Relaxed structures: P21/m HfS3(001) on I4/mmm Na4OI2(001)

6 cells of HfS3(001) on 5 of Na4OI2(001), with [010] along [2-10]; the film is strained by +1.0% and −4.5% in the plane and +1.8% along its normal. The learned potential PET-MAD placed the film on the substrate, for up to three pairs of terminations. DFT then relaxed up to 6 Å on each side of the interface, with the rest of the substrate held and the rest of the film rigid, and the same atoms of each slab alone.

The interface (36 Hf, 30 I, 60 Na, 15 O and 108 S atoms), relaxed in r2SCAN+rVV10:
249
Lattice="4.6013 9.2026 0 -9.2026 4.6013 0 0 0 61.44" pbc="T T F"
I -2.303 2.3 6.733
I -6.904 6.901 6.733
I -2.303 6.901 6.733
I 2.298 6.901 6.733
I -2.303 11.502 6.733
Na -9.201 4.6 6.93
Na -4.6 4.6 6.93
Na 0.001 4.6 6.93
Na -4.6 9.201 6.93
Na 0.001 9.201 6.93
Na -0.006 2.302 9.16
O -9.199 4.604 9.165
Na -6.895 4.606 9.156
O -4.597 4.604 9.165
Na -2.294 4.606 9.156
O 0.004 4.604 9.165
Na -4.607 6.904 9.16
Na -0.006 6.904 9.16
Na -6.895 9.208 9.156
O -4.597 9.205 9.165
Na -2.294 9.208 9.156
O 0.004 9.205 9.165
Na 2.307 9.208 9.156
Na -4.607 11.505 9.16
Na -0.006 11.505 9.16
Na 0 0 11.41
Na -4.601 4.601 11.41
Na 0 4.601 11.41
Na -4.601 9.203 11.41
Na 0 9.203 11.41
I -2.301 2.301 11.558
I -6.902 6.902 11.558
I -2.301 6.902 11.558
I 2.301 6.902 11.558
I -2.301 11.503 11.558
I 0 0 14.627
I -4.601 4.601 14.627
I 0 4.601 14.627
I -4.601 9.203 14.627
I 0 9.203 14.627
Na -2.301 2.301 14.775
Na -6.902 6.902 14.775
Na -2.301 6.902 14.775
Na 2.301 6.902 14.775
Na -2.301 11.503 14.775
Na -4.601 2.301 17.031
O -2.301 2.301 17.031
Na 0 2.301 17.031
Na -6.902 4.601 17.031
Na -2.301 4.601 17.031
Na 2.301 4.601 17.031
O -6.902 6.902 17.031
Na -4.601 6.902 17.031
O -2.301 6.902 17.031
Na 0 6.902 17.031
O 2.301 6.902 17.031
Na -2.301 9.203 17.031
Na 2.301 9.203 17.031
Na -4.601 11.503 17.031
O -2.301 11.503 17.031
Na -2.301 2.301 19.287
Na -6.902 6.902 19.287
Na -2.301 6.902 19.287
Na 2.301 6.902 19.287
Na -2.301 11.503 19.287
I 0 0 19.434
I -4.601 4.601 19.434
I 0 4.601 19.434
I -4.601 9.203 19.434
I 0 9.203 19.434
I -2.301 2.301 22.504
I -6.902 6.902 22.504
I -2.301 6.902 22.504
I 2.301 6.902 22.504
I -2.301 11.503 22.504
Na 0 0 22.651
Na -4.601 4.601 22.651
Na 0 4.601 22.651
Na -4.601 9.203 22.651
Na 0 9.203 22.651
O 0.001 0.002 24.899
Na -4.601 2.302 24.904
Na 0.001 2.302 24.901
Na -6.902 4.604 24.898
O -4.604 4.603 24.9
Na -2.302 4.594 24.895
O 0.001 4.599 24.899
Na 2.301 4.604 24.902
Na -4.604 6.905 24.893
Na 0.003 6.902 24.894
O -4.602 9.207 24.899
Na -2.299 9.211 24.894
O 0.002 9.203 24.901
Na 2.301 9.204 24.901
Na -4.602 11.505 24.9
Na 0.001 0.001 27.139
Na 0 4.602 27.145
Na -4.602 9.206 27.147
Na -4.612 4.606 27.151
I -2.302 6.897 27.203
Na 0.008 9.204 27.151
I -2.309 2.284 27.284
I -6.9 6.923 27.295
I 2.302 6.895 27.294
I -2.297 11.52 27.273
S -0.158 2.119 30.607
S -4.758 4.412 30.564
S 0.02 9.697 30.561
S -4.568 11.992 30.601
S 1.303 5.211 30.656
S -1.428 6.585 30.708
S -3.287 7.522 30.687
S 2.774 8.325 30.742
S -6.031 8.891 30.656
S -2.89 3.5 30.763
S -7.504 5.779 30.754
S -1.842 10.613 30.78
Hf -0.066 0.152 32.277
Hf -4.664 2.453 32.264
Hf 1.481 3.211 32.269
Hf -3.132 5.524 32.28
Hf 2.994 6.293 32.264
Hf -1.597 8.587 32.285
S -2.367 1.302 33.144
S -6.964 3.603 33.145
S -0.825 4.368 33.147
S -5.428 6.669 33.143
S 0.701 7.439 33.144
S -3.905 9.74 33.146
S 0.7 1.689 34.166
S -3.907 3.986 34.163
S 2.237 4.754 34.158
S -2.365 7.053 34.175
S 3.773 7.816 34.164
S -0.82 10.124 34.165
Hf -1.598 2.835 35.038
Hf -6.199 5.136 35.038
Hf -0.064 5.903 35.038
Hf -4.665 8.203 35.038
Hf 1.47 8.97 35.038
Hf -3.131 11.271 35.038
S -1.441 0.83 36.639
S -3.293 1.782 36.637
S -6.042 3.131 36.639
S 0.093 3.898 36.639
S -7.894 4.083 36.637
S -1.759 4.85 36.637
S -4.508 6.198 36.639
S 1.627 6.965 36.639
S -6.36 7.15 36.637
S -0.225 7.917 36.637
S -2.975 9.266 36.639
S -4.826 10.218 36.637
S 0.557 1.742 39.744
S -4.044 4.043 39.744
S 2.091 4.81 39.744
S -2.511 7.111 39.744
S 3.625 7.878 39.744
S -0.977 10.178 39.744
S -1.296 2.69 39.755
S -5.897 4.99 39.755
S 0.238 5.757 39.755
S -4.363 8.058 39.755
S 1.772 8.825 39.755
S -2.829 11.125 39.755
Hf -1.133 0.681 41.352
Hf -5.734 2.981 41.352
Hf 0.401 3.748 41.352
Hf -4.2 6.049 41.352
Hf 1.935 6.816 41.352
Hf -2.667 9.116 41.352
S -3.43 1.834 42.225
S -8.031 4.135 42.225
S -1.896 4.902 42.225
S -6.497 7.202 42.225
S -0.362 7.969 42.225
S -4.963 10.27 42.225
S -0.362 2.214 43.241
S -4.964 4.515 43.241
S 1.171 5.282 43.241
S -3.43 7.582 43.241
S 2.705 8.349 43.241
S -1.896 10.65 43.241
Hf -2.662 3.367 44.117
Hf -7.263 5.668 44.117
Hf -1.128 6.435 44.117
Hf -5.729 8.735 44.117
Hf 0.406 9.502 44.117
Hf -4.196 11.803 44.117
S -2.505 1.362 45.718
S -4.357 2.314 45.715
S -7.106 3.663 45.718
S -0.971 4.43 45.718
S -8.958 4.615 45.715
S -2.823 5.382 45.715
S -5.573 6.73 45.718
S 0.562 7.497 45.718
S -7.424 7.683 45.715
S -1.289 8.449 45.715
S -4.039 9.798 45.718
S -5.891 10.75 45.715
S -0.507 2.275 48.823
S -2.36 3.222 48.834
S -5.109 4.575 48.823
S 1.027 5.342 48.823
S -6.961 5.522 48.834
S -0.826 6.289 48.834
S -3.575 7.643 48.823
S 2.56 8.41 48.823
S -5.427 8.59 48.834
S 0.708 9.357 48.834
S -2.041 10.71 48.823
S -3.894 11.658 48.834
Hf -2.197 1.213 50.43
Hf -6.798 3.513 50.43
Hf -0.663 4.28 50.43
Hf -5.264 6.581 50.43
Hf 0.871 7.348 50.43
Hf -3.731 9.649 50.43
S -4.494 2.363 51.299
S -9.095 4.664 51.299
S -2.96 5.431 51.299
S -7.561 7.731 51.299
S -1.426 8.498 51.299
S -6.027 10.799 51.299
S -1.429 2.746 52.314
S -6.03 5.047 52.314
S 0.105 5.814 52.314
S -4.496 8.114 52.314
S 1.639 8.881 52.314
S -2.963 11.182 52.314
Hf -3.73 3.899 53.183
Hf -8.331 6.2 53.183
Hf -2.196 6.966 53.183
Hf -6.797 9.267 53.183
Hf -0.662 10.034 53.183
Hf -5.263 12.335 53.183
S -0.83 0.537 54.777
S -3.573 1.898 54.787
S -5.431 2.838 54.777
S 0.704 3.605 54.777
S -8.175 4.199 54.787
S -2.04 4.966 54.787
S -3.897 5.905 54.777
S 2.238 6.672 54.777
S -6.641 7.267 54.787
S -0.506 8.034 54.787
S -2.363 8.973 54.777
S -5.107 10.334 54.787

The strained slab of P21/m HfS3(001) alone (36 Hf and 108 S atoms), relaxed in r2SCAN+rVV10:
144
Lattice="4.6013 9.2026 0 -9.2026 4.6013 0 0 0 38.4" pbc="T T F"
S -0.232 2.153 7.144
S -2.97 3.519 7.14
S -4.834 4.453 7.144
S 1.302 5.22 7.144
S -7.571 5.82 7.141
S -1.436 6.587 7.14
S -3.3 7.521 7.144
S 2.835 8.288 7.144
S -6.037 8.888 7.141
S 0.098 9.655 7.14
S -1.766 10.588 7.144
S -4.503 11.955 7.141
Hf -0.066 0.151 8.741
Hf -4.667 2.452 8.741
Hf 1.468 3.219 8.741
Hf -3.133 5.519 8.741
Hf 3.002 6.286 8.741
Hf -1.599 8.587 8.741
S -2.366 1.301 9.613
S -6.967 3.602 9.613
S -0.832 4.369 9.613
S -5.434 6.67 9.613
S 0.701 7.436 9.613
S -3.9 9.737 9.613
S 0.702 1.685 10.634
S -3.9 3.986 10.633
S 2.235 4.753 10.634
S -2.366 7.053 10.633
S 3.769 7.82 10.634
S -0.832 10.121 10.633
Hf -1.599 2.834 11.505
Hf -6.201 5.134 11.505
Hf -0.066 5.901 11.505
Hf -4.667 8.202 11.505
Hf 1.468 8.969 11.505
Hf -3.133 11.27 11.505
S -1.443 0.829 13.106
S -3.294 1.781 13.104
S -6.044 3.13 13.106
S 0.091 3.897 13.106
S -7.896 4.082 13.104
S -1.761 4.849 13.104
S -4.51 6.197 13.106
S 1.625 6.964 13.106
S -6.362 7.149 13.104
S -0.227 7.916 13.104
S -2.976 9.265 13.106
S -4.828 10.217 13.104
S 0.555 1.741 16.211
S -1.298 2.688 16.222
S -4.046 4.042 16.211
S 2.089 4.809 16.211
S -5.899 4.989 16.222
S 0.236 5.756 16.222
S -2.512 7.109 16.211
S 3.623 7.876 16.211
S -4.365 8.057 16.222
S 1.77 8.824 16.222
S -0.979 10.177 16.211
S -2.831 11.124 16.222
Hf -1.135 0.679 17.819
Hf -5.736 2.98 17.819
Hf 0.399 3.747 17.819
Hf -4.202 6.048 17.819
Hf 1.933 6.815 17.819
Hf -2.668 9.115 17.819
S -3.431 1.833 18.692
S -8.033 4.134 18.692
S -1.898 4.901 18.692
S -6.499 7.201 18.692
S -0.364 7.968 18.692
S -4.965 10.269 18.692
S -0.364 2.213 19.709
S -4.965 4.513 19.709
S 1.17 5.28 19.709
S -3.432 7.581 19.709
S 2.703 8.348 19.709
S -1.898 10.649 19.709
Hf -2.664 3.366 20.584
Hf -7.265 5.667 20.584
Hf -1.13 6.433 20.584
Hf -5.731 8.734 20.584
Hf 0.404 9.501 20.584
Hf -4.197 11.802 20.584
S -2.507 1.361 22.185
S -4.359 2.313 22.182
S -7.108 3.662 22.185
S -0.973 4.429 22.185
S -8.96 4.614 22.182
S -2.825 5.381 22.182
S -5.574 6.729 22.185
S 0.561 7.496 22.185
S -7.426 7.681 22.182
S -1.291 8.448 22.182
S -4.041 9.797 22.185
S -5.892 10.749 22.182
S -0.509 2.273 25.29
S -2.362 3.221 25.301
S -5.11 4.574 25.29
S 1.025 5.341 25.29
S -6.963 5.521 25.301
S -0.828 6.288 25.301
S -3.577 7.642 25.29
S 2.559 8.409 25.29
S -5.429 8.589 25.301
S 0.706 9.356 25.301
S -2.043 10.709 25.29
S -3.896 11.656 25.301
Hf -2.199 1.212 26.897
Hf -6.8 3.512 26.897
Hf -0.665 4.279 26.897
Hf -5.266 6.58 26.897
Hf 0.869 7.347 26.897
Hf -3.732 9.647 26.897
S -4.495 2.362 27.766
S -9.097 4.663 27.766
S -2.962 5.429 27.766
S -7.563 7.73 27.766
S -1.428 8.497 27.766
S -6.029 10.798 27.766
S -1.431 2.745 28.781
S -6.032 5.045 28.781
S 0.103 5.812 28.781
S -4.498 8.113 28.781
S 1.637 8.88 28.781
S -2.964 11.181 28.781
Hf -3.731 3.898 29.651
Hf -8.333 6.198 29.651
Hf -2.197 6.965 29.651
Hf -6.799 9.266 29.651
Hf -0.664 10.033 29.651
Hf -5.265 12.333 29.651
S -0.831 0.536 31.244
S -5.433 2.837 31.244
S 0.703 3.603 31.244
S -3.899 5.904 31.244
S 2.236 6.671 31.244
S -2.365 8.972 31.244
S -3.575 1.897 31.254
S -8.176 4.198 31.254
S -2.041 4.965 31.254
S -6.643 7.265 31.254
S -0.508 8.032 31.254
S -5.109 10.333 31.254
